Relaxed structures from a DFT study of C on B's site in Al7BN8 (Cm)

They can include metastable forms and reference structures, such as a clean host or a free molecule. Learned potentials proposed many of the starting structures, and made any amorphous part.

A periodic cell (Al42B5CN48, net moment 1 μB), relaxed in HSE06:
96
Lattice="9.7657 0 0.0055 4.8829 -9.1373 0.0027 -0.0177 0 -10.5579" pbc="T T T"
Al -0.009 -0.013 -10.551
N 8.009 -9.126 -10.518
Al 9.896 -9.134 -10.527
Al 5.017 -6.096 -10.535
N 12.91 -6.091 -10.525
Al 4.857 -3.06 -10.539
Al 9.879 -3.06 -10.517
N 8 -3.046 -10.528
Al 7.395 -7.557 -9.715
N 10.459 -7.601 -9.681
N 5.504 -7.654 -9.636
Al 12.308 -7.599 -9.642
Al 2.475 -4.621 -9.626
N 5.501 -4.554 -9.628
Al 7.387 -4.553 -9.635
N 10.352 -4.612 -9.62
N 5.452 -1.555 -9.614
Al 7.35 -1.559 -9.639
Al 2.467 -1.466 -9.62
N 10.361 -1.508 -9.605
N 8.113 -7.166 -8.121
Al 9.863 -7.529 -7.923
Al 4.964 -4.584 -7.85
Al 5.04 -7.621 -7.844
N 12.862 -7.508 -7.781
N 3.052 -4.724 -7.784
Al 9.797 -4.593 -7.845
N 7.884 -4.298 -7.767
N 7.886 -1.612 -7.789
Al 9.786 -1.594 -7.844
Al 4.938 -1.489 -7.83
N 2.97 -1.413 -7.686
N 10.381 -9.085 -7.018
Al 12.235 -9.109 -6.98
N 5.555 -6.092 -6.976
N 10.657 -6.077 -6.994
B 12.244 -6.088 -6.97
Al 7.398 -5.972 -7.015
N 10.404 -3.082 -6.975
N 5.673 -3.023 -7.003
B 7.323 -3.013 -7.005
Al 2.469 -3.136 -6.938
N 0.885 -0.121 -6.944
C 2.32 -0.416 -6.772
N 12.753 -6.111 -5.373
N 7.839 -3.038 -5.389
N 2.925 -0.12 -5.441
Al 4.879 -6.107 -5.27
N 8.015 -6.101 -5.273
Al 9.897 -6.11 -5.266
Al 9.735 -3.073 -5.26
Al 4.863 -0.014 -5.305
N 7.988 -0.014 -5.25
N 3.118 -3.088 -5.226
Al 4.998 -3.061 -5.246
Al 0.085 -0.042 -5.208
N 10.355 -7.666 -4.362
Al 12.244 -7.661 -4.351
N 5.488 -7.62 -4.363
Al 7.36 -7.598 -4.406
Al 7.368 -4.609 -4.375
N 5.464 -1.501 -4.356
Al 7.351 -1.502 -4.353
Al 2.485 -4.573 -4.335
N 5.487 -4.607 -4.349
N 10.37 -4.566 -4.344
Al 2.465 -1.636 -4.303
N 10.357 -1.584 -4.323
Al 4.961 -7.638 -2.573
Al 9.832 -7.62 -2.578
N 7.92 -7.527 -2.568
Al 4.949 -4.564 -2.57
Al 9.833 -4.597 -2.567
Al 4.953 -1.545 -2.564
N 12.803 -7.759 -2.51
N 7.913 -4.692 -2.545
N 3.031 -4.447 -2.492
N 3.032 -1.683 -2.483
Al 9.823 -1.53 -2.546
N 7.908 -1.401 -2.512
N 5.706 -6.096 -1.749
B 7.339 -6.054 -1.744
N 10.428 -6.107 -1.717
Al 12.266 -6.109 -1.682
B 2.449 -3.06 -1.695
N 5.539 -3.055 -1.7
Al 7.379 -3.056 -1.695
N 10.589 -3.061 -1.712
N 0.665 -0.014 -1.71
Al 2.506 -0.008 -1.698
N 5.712 -0.015 -1.734
B 7.341 -0.016 -1.712
N 7.86 -6.057 -0.246
N 2.971 -3.047 -0.079
N 7.881 -0.024 -0.13
Al 9.761 -6.116 0.006

A periodic cell (Al42B5CN48, net moment 1 μB), relaxed in DD-RSH-CAM:
96
Lattice="9.7657 0 0.0055 4.8829 -9.1373 0.0027 -0.0177 0 -10.5579" pbc="T T T"
Al -0.007 -0.011 -10.55
N 8.007 -9.125 -10.515
Al 9.894 -9.134 -10.527
Al 5.015 -6.095 -10.534
N 12.908 -6.091 -10.524
Al 4.858 -3.058 -10.539
Al 9.877 -3.059 -10.516
N 7.998 -3.044 -10.528
Al 7.399 -7.55 -9.715
N 10.457 -7.601 -9.684
N 5.507 -7.652 -9.636
Al 12.304 -7.598 -9.644
Al 2.475 -4.62 -9.626
N 5.499 -4.554 -9.628
N 10.353 -4.61 -9.621
Al 7.383 -4.548 -9.637
N 5.453 -1.554 -9.613
Al 7.35 -1.558 -9.639
Al 2.464 -1.465 -9.62
N 10.36 -1.508 -9.605
N 8.121 -7.149 -8.131
Al 9.864 -7.526 -7.926
Al 4.964 -4.585 -7.851
Al 5.039 -7.621 -7.845
N 12.86 -7.512 -7.783
N 3.052 -4.722 -7.784
Al 9.799 -4.591 -7.846
N 7.885 -4.298 -7.769
N 7.889 -1.611 -7.789
Al 9.789 -1.597 -7.842
Al 4.939 -1.489 -7.829
N 2.967 -1.419 -7.68
N 10.381 -9.085 -7.019
Al 12.235 -9.111 -6.979
N 5.557 -6.093 -6.978
N 10.655 -6.077 -6.994
B 12.241 -6.087 -6.968
Al 7.4 -5.97 -7.019
N 10.404 -3.084 -6.973
N 5.671 -3.025 -7.002
B 7.324 -3.015 -7.005
Al 2.468 -3.138 -6.936
N 0.885 -0.127 -6.939
C 2.325 -0.403 -6.779
N 12.756 -6.112 -5.371
N 7.842 -3.04 -5.386
N 2.923 -0.128 -5.438
Al 4.881 -6.108 -5.272
N 8.013 -6.103 -5.275
Al 9.895 -6.112 -5.265
Al 9.736 -3.075 -5.259
Al 4.863 -0.017 -5.307
N 3.115 -3.091 -5.224
Al 4.996 -3.063 -5.246
Al 0.086 -0.045 -5.206
N 7.988 -0.015 -5.25
N 10.354 -7.667 -4.364
Al 12.245 -7.663 -4.352
N 5.487 -7.622 -4.363
Al 7.357 -7.599 -4.406
Al 7.367 -4.611 -4.376
N 5.465 -1.503 -4.356
Al 7.351 -1.503 -4.355
Al 2.484 -4.575 -4.336
N 5.487 -4.607 -4.35
N 10.37 -4.569 -4.344
Al 2.463 -1.639 -4.302
N 10.357 -1.586 -4.321
Al 4.963 -7.638 -2.573
Al 9.833 -7.621 -2.579
N 7.921 -7.531 -2.569
Al 4.95 -4.564 -2.57
Al 9.834 -4.598 -2.568
Al 4.954 -1.546 -2.565
N 12.804 -7.756 -2.512
N 7.913 -4.69 -2.546
N 3.031 -4.449 -2.493
N 3.033 -1.681 -2.484
Al 9.824 -1.53 -2.546
N 7.909 -1.403 -2.513
N 5.704 -6.096 -1.747
B 7.338 -6.051 -1.741
N 10.428 -6.108 -1.718
Al 12.266 -6.109 -1.681
B 2.448 -3.059 -1.694
N 5.539 -3.055 -1.7
Al 7.379 -3.055 -1.695
N 10.587 -3.062 -1.71
N 0.666 -0.014 -1.71
Al 2.506 -0.008 -1.696
N 5.711 -0.016 -1.733
B 7.34 -0.016 -1.711
N 7.863 -6.053 -0.245
N 2.974 -3.046 -0.076
N 7.884 -0.022 -0.128
Al 9.763 -6.113 0.005

A periodic cell (Al42B5CN48, charge +1), relaxed in HSE06:
96
Lattice="9.7657 0 0.0055 4.8829 -9.1373 0.0027 -0.0177 0 -10.5579" pbc="T T T"
N 8.005 -3.013 -10.55
N 8.015 -9.1 -10.537
Al 9.901 -9.102 -10.548
N 12.916 -6.064 -10.548
Al 9.88 -3.035 -10.546
N 5.508 -7.63 -9.653
N 10.451 -7.566 -9.696
Al 12.303 -7.567 -9.669
Al 7.404 -7.54 -9.72
Al 2.481 -4.595 -9.656
Al 7.388 -4.517 -9.662
Al 7.352 -1.529 -9.665
Al 2.46 -1.44 -9.678
N 10.36 -4.581 -9.644
N 5.506 -4.525 -9.648
N 5.448 -1.524 -9.626
N 10.366 -1.48 -9.635
N 8.076 -7.255 -8.074
Al 5.029 -7.56 -7.881
Al 9.86 -7.51 -7.939
Al 4.976 -4.555 -7.874
Al 9.813 -4.562 -7.871
Al 9.791 -1.583 -7.891
N 12.869 -7.475 -7.802
N 3.062 -4.687 -7.816
N 7.9 -4.294 -7.792
N 7.901 -1.589 -7.81
Al 4.984 -1.465 -7.841
N 2.96 -1.322 -7.666
N 10.405 -9.059 -7.039
Al 12.254 -9.083 -7.004
N 5.561 -6.064 -6.991
N 10.658 -6.05 -7.02
B 12.244 -6.074 -6.987
Al 7.407 -5.966 -7.034
N 5.686 -3.002 -7.018
B 7.338 -3.003 -7.019
N 10.417 -3.047 -6.997
N 0.958 -0.109 -6.954
Al 2.471 -3.144 -6.944
C 2.316 -0.428 -6.77
N 2.923 -0.094 -5.541
N 12.754 -6.086 -5.399
N 7.847 -3.016 -5.413
Al 9.782 -9.132 -5.33
N 12.89 -9.125 -5.275
Al 4.881 -6.073 -5.288
N 8.022 -6.076 -5.29
Al 9.903 -6.081 -5.287
Al 5.013 -3.039 -5.261
Al 9.739 -3.046 -5.279
N 3.128 -3.061 -5.247
Al 0.094 0 -5.203
N 5.496 -7.583 -4.376
N 10.355 -7.644 -4.391
Al 12.25 -7.636 -4.372
Al 7.357 -7.54 -4.4
Al 2.492 -4.554 -4.351
N 5.494 -4.58 -4.365
Al 7.376 -4.584 -4.389
N 10.379 -4.536 -4.369
N 5.47 -1.474 -4.378
Al 7.362 -1.478 -4.376
Al 2.47 -1.639 -4.299
N 10.374 -1.55 -4.347
Al 4.962 -7.604 -2.584
Al 9.841 -7.593 -2.6
N 7.931 -7.505 -2.585
N 7.917 -4.67 -2.556
Al 9.837 -4.568 -2.591
Al 4.958 -4.533 -2.584
Al 4.965 -1.512 -2.582
Al 9.828 -1.499 -2.564
N 12.806 -7.732 -2.535
N 3.037 -4.415 -2.511
N 3.043 -1.644 -2.508
N 7.915 -1.374 -2.537
N 10.603 -9.121 -1.751
N 5.716 -6.066 -1.763
N 5.553 -9.121 -1.728
Al 7.393 -9.113 -1.714
B 12.226 -9.125 -1.732
N 10.435 -6.078 -1.745
Al 12.272 -6.082 -1.705
B 7.342 -6.02 -1.749
B 2.451 -3.043 -1.718
N 5.544 -3.023 -1.719
Al 7.383 -3.027 -1.717
N 10.597 -3.032 -1.738
N 7.869 -6.033 -0.245
N 12.762 -9.132 -0.148
N 2.977 -3.02 -0.104
Al 4.888 -9.119 -0.016
Al 5.04 -6.067 0.003
Al 9.773 -6.082 -0.024
Al 4.881 -3.032 -0.003

A periodic cell (Al42B5CN48, charge +1), relaxed in DD-RSH-CAM:
96
Lattice="9.7657 0 0.0055 4.8829 -9.1373 0.0027 -0.0177 0 -10.5579" pbc="T T T"
Al 5.019 -6.066 -10.553
N 8.014 -9.098 -10.538
Al 9.9 -9.104 -10.546
N 12.914 -6.066 -10.548
N 8.004 -3.012 -10.55
Al 9.879 -3.038 -10.545
N 5.51 -7.629 -9.655
N 10.451 -7.568 -9.697
Al 12.301 -7.568 -9.67
Al 7.405 -7.534 -9.722
Al 2.481 -4.594 -9.657
Al 7.388 -4.514 -9.661
Al 7.353 -1.527 -9.665
Al 2.457 -1.437 -9.679
N 10.36 -4.583 -9.644
N 5.506 -4.525 -9.648
N 5.448 -1.525 -9.624
N 10.366 -1.482 -9.638
N 8.09 -7.226 -8.091
Al 5.028 -7.556 -7.886
Al 9.864 -7.51 -7.941
Al 4.978 -4.556 -7.875
Al 9.81 -4.564 -7.871
Al 9.796 -1.587 -7.892
N 12.87 -7.476 -7.802
N 3.065 -4.677 -7.815
N 7.896 -4.291 -7.789
N 7.907 -1.583 -7.811
Al 4.986 -1.461 -7.839
N 2.956 -1.32 -7.66
N 10.406 -9.058 -7.037
Al 12.255 -9.082 -7.002
N 5.562 -6.065 -6.993
N 10.659 -6.052 -7.018
B 12.244 -6.066 -6.985
Al 7.408 -5.964 -7.035
N 10.413 -3.052 -6.996
N 5.683 -3.002 -7.019
B 7.339 -3.001 -7.018
Al 2.466 -3.141 -6.939
N 0.964 -0.122 -6.947
C 2.316 -0.437 -6.763
N 2.922 -0.1 -5.542
N 12.757 -6.086 -5.397
N 7.848 -3.014 -5.41
Al 9.782 -9.133 -5.331
N 12.894 -9.125 -5.275
Al 4.883 -6.074 -5.29
N 8.022 -6.076 -5.292
Al 9.902 -6.083 -5.285
Al 9.74 -3.051 -5.278
Al 5.011 -3.041 -5.261
N 3.127 -3.066 -5.245
Al 0.098 -0.005 -5.2
N 5.496 -7.585 -4.379
N 10.356 -7.645 -4.392
Al 12.25 -7.638 -4.374
Al 7.354 -7.537 -4.399
N 5.495 -4.582 -4.367
Al 7.375 -4.584 -4.39
N 10.379 -4.54 -4.367
N 5.47 -1.477 -4.381
Al 7.361 -1.474 -4.377
Al 2.491 -4.554 -4.35
Al 2.467 -1.644 -4.301
N 10.373 -1.556 -4.345
Al 4.968 -7.608 -2.585
Al 9.842 -7.597 -2.602
N 7.933 -7.51 -2.588
N 7.918 -4.663 -2.558
Al 9.838 -4.574 -2.59
Al 4.957 -4.532 -2.587
Al 4.967 -1.516 -2.585
Al 9.828 -1.5 -2.564
N 12.811 -7.725 -2.536
N 3.037 -4.418 -2.511
N 3.045 -1.641 -2.51
N 7.915 -1.375 -2.537
N 5.712 -6.065 -1.761
N 5.551 -9.123 -1.726
Al 7.39 -9.112 -1.716
N 10.601 -9.125 -1.749
B 12.226 -9.122 -1.733
N 10.432 -6.083 -1.744
Al 12.267 -6.081 -1.703
B 7.339 -6.01 -1.748
B 2.449 -3.042 -1.718
N 5.543 -3.024 -1.718
Al 7.381 -3.024 -1.715
N 10.595 -3.035 -1.737
N 7.868 -6.03 -0.249
N 12.764 -9.13 -0.147
N 2.978 -3.017 -0.101
Al 4.889 -9.119 -0.016
Al 9.771 -6.084 -0.024
Al 4.881 -3.031 -0.002

A periodic cell (Al42B5CN48, charge +1), relaxed in HSE06:
96
Lattice="9.7657 0 0.0055 4.8829 -9.1373 0.0027 -0.0177 0 -10.5579" pbc="T T T"
N 8.034 -3.072 -10.55
Al 4.998 -6.101 -10.549
N 12.889 -6.124 -10.547
N 3.133 -0.037 -10.54
Al 5.018 -0.035 -10.55
Al 7.343 -7.698 -9.674
Al 12.235 -7.609 -9.663
Al 2.505 -4.621 -9.665
Al 7.365 -4.542 -9.653
Al 2.521 -1.597 -9.722
N 5.568 -1.57 -9.695
Al 7.42 -1.57 -9.671
N 10.392 -1.505 -9.651
N 5.483 -7.657 -9.64
N 10.331 -7.612 -9.624
N 5.478 -4.555 -9.647
N 10.389 -4.61 -9.646
N 3.192 -1.879 -8.075
Al 4.908 -7.554 -7.895
Al 4.93 -4.575 -7.873
Al 9.86 -4.581 -7.871
Al 4.976 -1.625 -7.939
Al 9.912 -1.577 -7.879
Al 9.866 -7.672 -7.838
N 12.785 -7.551 -7.808
N 3.017 -4.844 -7.796
N 7.947 -4.452 -7.814
N 7.985 -1.664 -7.805
N 7.843 -7.815 -7.663
N 5.838 -9.027 -6.953
N 5.534 -6.09 -7
N 10.569 -6.132 -7.016
B 12.222 -6.136 -7.017
Al 2.525 -3.17 -7.036
N 5.774 -3.084 -7.022
B 7.362 -3.066 -6.99
N 10.445 -3.072 -6.989
N 5.522 -0.077 -7.041
Al 7.371 -0.056 -7.006
Al 7.354 -5.994 -6.941
C 7.2 -8.715 -6.769
N 7.806 -9.047 -5.536
N 12.73 -6.122 -5.411
N 7.871 -3.053 -5.401
Al 4.856 -6.092 -5.282
Al 9.896 -6.098 -5.259
N 3.14 -3.061 -5.292
Al 5.021 -3.056 -5.288
Al 9.763 -3.064 -5.286
Al 4.899 -0.006 -5.331
N 8.007 -0.012 -5.277
N 8.012 -6.077 -5.244
Al 0.093 0 -5.204
N 10.352 -7.662 -4.375
Al 12.243 -7.661 -4.373
N 5.492 -7.587 -4.351
Al 2.493 -4.554 -4.392
N 5.496 -4.601 -4.372
N 10.377 -4.556 -4.362
Al 2.473 -1.599 -4.403
N 10.379 -1.554 -4.375
N 5.472 -1.492 -4.392
Al 7.367 -1.503 -4.374
Al 7.353 -7.499 -4.297
Al 7.375 -4.585 -4.348
Al 4.944 -7.637 -2.567
Al 9.848 -7.624 -2.578
Al 4.955 -4.568 -2.593
Al 9.84 -4.604 -2.581
N 3.035 -4.469 -2.561
N 3.046 -1.634 -2.589
Al 4.957 -1.544 -2.602
Al 9.846 -1.533 -2.582
N 12.797 -7.765 -2.536
N 7.927 -7.496 -2.505
N 7.919 -4.725 -2.508
N 7.925 -1.408 -2.538
B 2.46 -3.119 -1.754
N 10.599 -3.069 -1.761
N 5.719 -0.015 -1.753
N 5.714 -6.103 -1.742
B 7.334 -6.097 -1.714
N 10.427 -6.113 -1.716
Al 12.267 -6.112 -1.714
N 5.552 -3.057 -1.747
Al 7.389 -3.056 -1.707
N 0.67 -0.015 -1.733
Al 2.51 -0.026 -1.716
B 7.344 -0.014 -1.736
N 2.988 -3.105 -0.248
N 7.879 -0.007 -0.151
N 7.86 -6.119 -0.1
Al 9.764 -6.104 0
Al 4.891 -3.054 -0.026
Al 9.923 -3.069 0.006
Al 9.771 -0.018 -0.015

A periodic cell (Al42B5CN48, atomic moments summing to 0.6 μB), relaxed in HSE06:
96
Lattice="9.7657 0 0.0055 4.8829 -9.1373 0.0027 -0.0177 0 -10.5579" pbc="T T T"
Al 9.744 -6.116 -10.551
Al -0.009 -0.013 -10.552
N 8.01 -9.127 -10.518
Al 9.896 -9.134 -10.527
Al 5.018 -6.097 -10.536
N 12.911 -6.091 -10.524
Al 4.857 -3.06 -10.539
Al 9.879 -3.06 -10.517
N 8.001 -3.046 -10.528
Al 7.395 -7.558 -9.716
N 10.46 -7.601 -9.68
N 5.504 -7.655 -9.638
Al 12.309 -7.598 -9.641
Al 2.476 -4.622 -9.625
N 5.502 -4.554 -9.629
Al 7.387 -4.554 -9.635
N 10.353 -4.612 -9.621
N 5.452 -1.555 -9.615
Al 7.349 -1.559 -9.639
Al 2.467 -1.466 -9.618
N 10.361 -1.508 -9.607
N 8.112 -7.166 -8.122
Al 9.862 -7.53 -7.922
Al 4.965 -4.584 -7.851
Al 5.041 -7.621 -7.844
N 12.863 -7.508 -7.78
N 3.053 -4.725 -7.783
Al 9.798 -4.593 -7.845
N 7.886 -4.299 -7.766
N 7.886 -1.611 -7.789
Al 9.786 -1.594 -7.845
Al 4.938 -1.488 -7.831
N 2.971 -1.414 -7.684
N 10.38 -9.085 -7.018
Al 12.235 -9.109 -6.979
N 5.556 -6.092 -6.975
N 10.657 -6.078 -6.995
B 12.245 -6.088 -6.968
Al 7.398 -5.973 -7.015
N 10.403 -3.081 -6.976
N 5.673 -3.024 -7.004
B 7.324 -3.012 -7.004
Al 2.468 -3.137 -6.937
N 0.884 -0.12 -6.946
C 2.32 -0.415 -6.772
N 12.752 -6.111 -5.37
N 7.839 -3.038 -5.388
N 2.925 -0.119 -5.439
Al 4.879 -6.106 -5.27
N 8.016 -6.101 -5.273
Al 9.897 -6.11 -5.265
Al 9.734 -3.072 -5.261
Al 4.862 -0.013 -5.305
N 3.118 -3.087 -5.225
Al 4.998 -3.061 -5.247
Al 0.084 -0.042 -5.209
N 7.988 -0.013 -5.25
N 10.354 -7.666 -4.362
N 5.487 -7.619 -4.364
Al 7.359 -7.598 -4.406
Al 7.368 -4.609 -4.375
N 5.463 -1.501 -4.356
Al 7.35 -1.502 -4.353
Al 12.243 -7.661 -4.35
Al 2.485 -4.573 -4.334
N 5.487 -4.606 -4.35
N 10.37 -4.565 -4.345
Al 2.465 -1.636 -4.302
N 10.358 -1.584 -4.324
Al 4.961 -7.638 -2.574
Al 9.832 -7.62 -2.578
N 7.919 -7.528 -2.569
Al 4.948 -4.564 -2.57
Al 9.833 -4.597 -2.568
Al 4.953 -1.545 -2.564
N 12.803 -7.759 -2.51
N 7.913 -4.692 -2.547
N 3.031 -4.447 -2.49
N 3.033 -1.684 -2.481
Al 9.823 -1.53 -2.547
N 7.908 -1.401 -2.511
N 5.706 -6.097 -1.75
B 7.34 -6.055 -1.747
N 10.428 -6.107 -1.718
Al 12.266 -6.11 -1.681
B 2.449 -3.06 -1.693
N 5.538 -3.056 -1.701
Al 7.379 -3.057 -1.695
N 10.589 -3.061 -1.713
N 0.665 -0.014 -1.712
Al 2.506 -0.008 -1.698
N 5.712 -0.015 -1.734
B 7.341 -0.016 -1.712
N 7.862 -6.057 -0.248
N 2.971 -3.047 -0.076
N 7.881 -0.024 -0.129

A periodic cell (Al42B5CN48, charge -1), relaxed in HSE06:
96
Lattice="9.7657 0 0.0055 4.8829 -9.1373 0.0027 -0.0177 0 -10.5579" pbc="T T T"
Al 9.716 -6.111 -10.545
N 12.868 -6.074 -10.529
N 7.985 -3.063 -10.533
Al 4.833 -3.026 -10.548
Al 7.302 -7.752 -9.652
N 5.42 -7.621 -9.682
Al 12.241 -7.574 -9.655
Al 7.358 -1.563 -9.658
N 10.303 -1.517 -9.68
Al 2.419 -1.384 -9.653
N 10.37 -7.6 -9.627
Al 2.461 -4.583 -9.642
Al 7.344 -4.553 -9.639
N 10.343 -4.606 -9.63
N 5.46 -4.53 -9.633
N 5.486 -1.537 -9.629
Al 4.899 -7.586 -7.907
Al 4.935 -4.577 -7.856
Al 9.818 -4.56 -7.853
Al 9.782 -1.552 -7.906
C 2.217 -0.002 -7.925
N 7.914 -7.758 -7.845
Al 9.832 -7.646 -7.845
N 12.767 -7.48 -7.799
N 3.015 -4.679 -7.792
N 7.898 -4.458 -7.789
N 7.884 -1.658 -7.803
Al 4.949 -1.49 -7.847
N 3.031 -1.376 -7.843
N 0.875 0 -7.166
N 5.529 -6.106 -7.013
Al 7.37 -6.135 -6.969
N 10.577 -6.089 -7.013
B 12.206 -6.079 -6.994
B 7.323 -3.058 -6.997
Al 2.487 -3.002 -6.97
N 5.693 -3.047 -7.017
N 10.412 -3.03 -7.01
Al 7.367 0 -6.964
N 5.516 0.001 -6.935
N 12.753 -6.085 -5.417
N 7.87 -3.052 -5.421
Al 4.883 -6.086 -5.288
Al 9.766 -3.052 -5.285
Al 5.023 -3.034 -5.252
Al 0.301 0 -5.302
N 8.12 0 -5.285
N 8.023 -6.095 -5.247
Al 9.906 -6.104 -5.25
N 3.141 -3.043 -5.249
Al 4.853 0 -5.179
N 3.082 0 -4.837
Al 12.316 -7.655 -4.377
N 5.506 -7.566 -4.363
N 5.502 -4.591 -4.364
Al 7.386 -4.596 -4.366
Al 2.503 -4.542 -4.368
N 10.385 -4.546 -4.361
N 10.389 -1.572 -4.361
Al 7.433 -1.482 -4.38
N 10.449 -7.616 -4.342
Al 7.398 -7.546 -4.261
Al 2.515 -1.591 -4.264
N 5.567 -1.521 -4.345
Al 4.967 -7.62 -2.585
Al 9.844 -7.594 -2.582
Al 4.96 -4.556 -2.58
Al 9.843 -4.582 -2.578
Al 4.962 -1.544 -2.585
Al 9.851 -1.518 -2.582
N 12.82 -7.749 -2.514
N 7.928 -4.674 -2.52
N 3.046 -4.463 -2.522
N 7.938 -1.389 -2.517
N 7.923 -7.398 -2.443
N 3.041 -1.739 -2.446
Al 2.53 0 -1.766
N 5.723 0 -1.756
N 5.706 -6.081 -1.739
B 7.352 -6.1 -1.68
N 10.427 -6.089 -1.699
Al 12.266 -6.095 -1.701
N 10.589 -3.056 -1.736
B 2.469 -3.037 -1.682
N 5.543 -3.047 -1.702
Al 7.382 -3.042 -1.704
N 0.682 0 -1.741
B 7.343 0 -1.737
N 7.836 -6.101 -0.097
N 2.954 -3.035 -0.099
N 3.184 0 -0.07
N 7.848 0 -0.139
Al 4.998 -6.066 0.002
Al 9.881 -3.071 0.005
Al 5.032 0 0
Al 9.741 0 -0.029

A periodic cell (Al42B5CN48, charge +1), relaxed in DD-RSH-CAM:
96
Lattice="9.7657 0 0.0055 4.8829 -9.1373 0.0027 -0.0177 0 -10.5579" pbc="T T T"
Al 5.016 -0.036 -10.551
Al 4.996 -6.101 -10.549
N 12.887 -6.126 -10.547
N 8.031 -3.074 -10.55
N 3.131 -0.039 -10.54
Al 7.338 -7.701 -9.679
Al 12.236 -7.611 -9.663
Al 2.501 -4.626 -9.666
Al 7.364 -4.544 -9.654
Al 2.524 -1.603 -9.721
N 5.565 -1.571 -9.7
Al 7.415 -1.571 -9.674
N 10.394 -1.509 -9.651
N 5.482 -7.657 -9.638
N 10.332 -7.614 -9.623
N 5.479 -4.557 -9.647
N 10.386 -4.612 -9.646
N 3.197 -1.891 -8.08
Al 4.911 -7.549 -7.893
Al 4.931 -4.575 -7.874
Al 9.858 -4.582 -7.871
Al 4.976 -1.627 -7.943
Al 9.91 -1.583 -7.882
Al 9.869 -7.674 -7.838
N 12.789 -7.549 -7.808
N 3.017 -4.844 -7.798
N 7.946 -4.452 -7.813
N 7.983 -1.662 -7.807
N 7.842 -7.813 -7.659
N 5.534 -6.086 -6.998
N 10.569 -6.133 -7.016
B 12.223 -6.134 -7.017
Al 2.527 -3.172 -7.04
N 5.773 -3.084 -7.022
B 7.36 -3.065 -6.989
N 10.447 -3.073 -6.99
N 5.526 -0.077 -7.043
Al 7.375 -0.054 -7.006
N 5.841 -9.019 -6.946
Al 7.352 -5.989 -6.937
C 7.199 -8.704 -6.762
N 7.806 -9.04 -5.536
N 12.733 -6.121 -5.41
N 7.874 -3.052 -5.402
Al 4.856 -6.089 -5.282
Al 9.895 -6.097 -5.259
N 3.139 -3.062 -5.293
Al 5.019 -3.054 -5.289
Al 9.765 -3.064 -5.288
Al 4.9 -0.004 -5.335
N 8.01 -0.011 -5.276
Al 4.979 -9.135 -5.197
N 8.01 -6.073 -5.241
N 10.354 -7.661 -4.377
Al 12.244 -7.66 -4.375
Al 2.492 -4.553 -4.391
N 5.496 -4.598 -4.372
N 10.377 -4.556 -4.363
Al 2.47 -1.602 -4.401
N 10.379 -1.553 -4.373
N 5.473 -1.491 -4.395
Al 7.368 -1.501 -4.376
N 5.49 -7.583 -4.346
Al 7.349 -7.492 -4.295
Al 7.373 -4.582 -4.348
Al 4.944 -7.637 -2.565
Al 9.848 -7.624 -2.58
Al 4.954 -4.567 -2.594
Al 9.84 -4.605 -2.582
N 3.035 -4.471 -2.559
N 3.048 -1.633 -2.588
Al 4.957 -1.544 -2.604
Al 9.846 -1.534 -2.58
N 12.797 -7.765 -2.535
N 7.927 -7.495 -2.507
N 7.92 -4.723 -2.509
N 7.925 -1.408 -2.538
N 10.599 -3.071 -1.759
N 5.719 -0.014 -1.754
N 5.714 -6.103 -1.74
B 7.334 -6.096 -1.714
N 10.427 -6.114 -1.717
Al 12.265 -6.113 -1.713
B 2.46 -3.123 -1.748
N 5.552 -3.057 -1.749
Al 7.388 -3.056 -1.707
N 0.671 -0.016 -1.732
Al 2.51 -0.026 -1.717
B 7.344 -0.014 -1.735
N 2.99 -3.109 -0.245
N 7.882 -0.009 -0.15
N 7.862 -6.12 -0.1
Al 9.764 -6.108 0
Al 4.891 -3.057 -0.029
Al 9.92 -3.071 0.006
Al 9.772 -0.02 -0.014
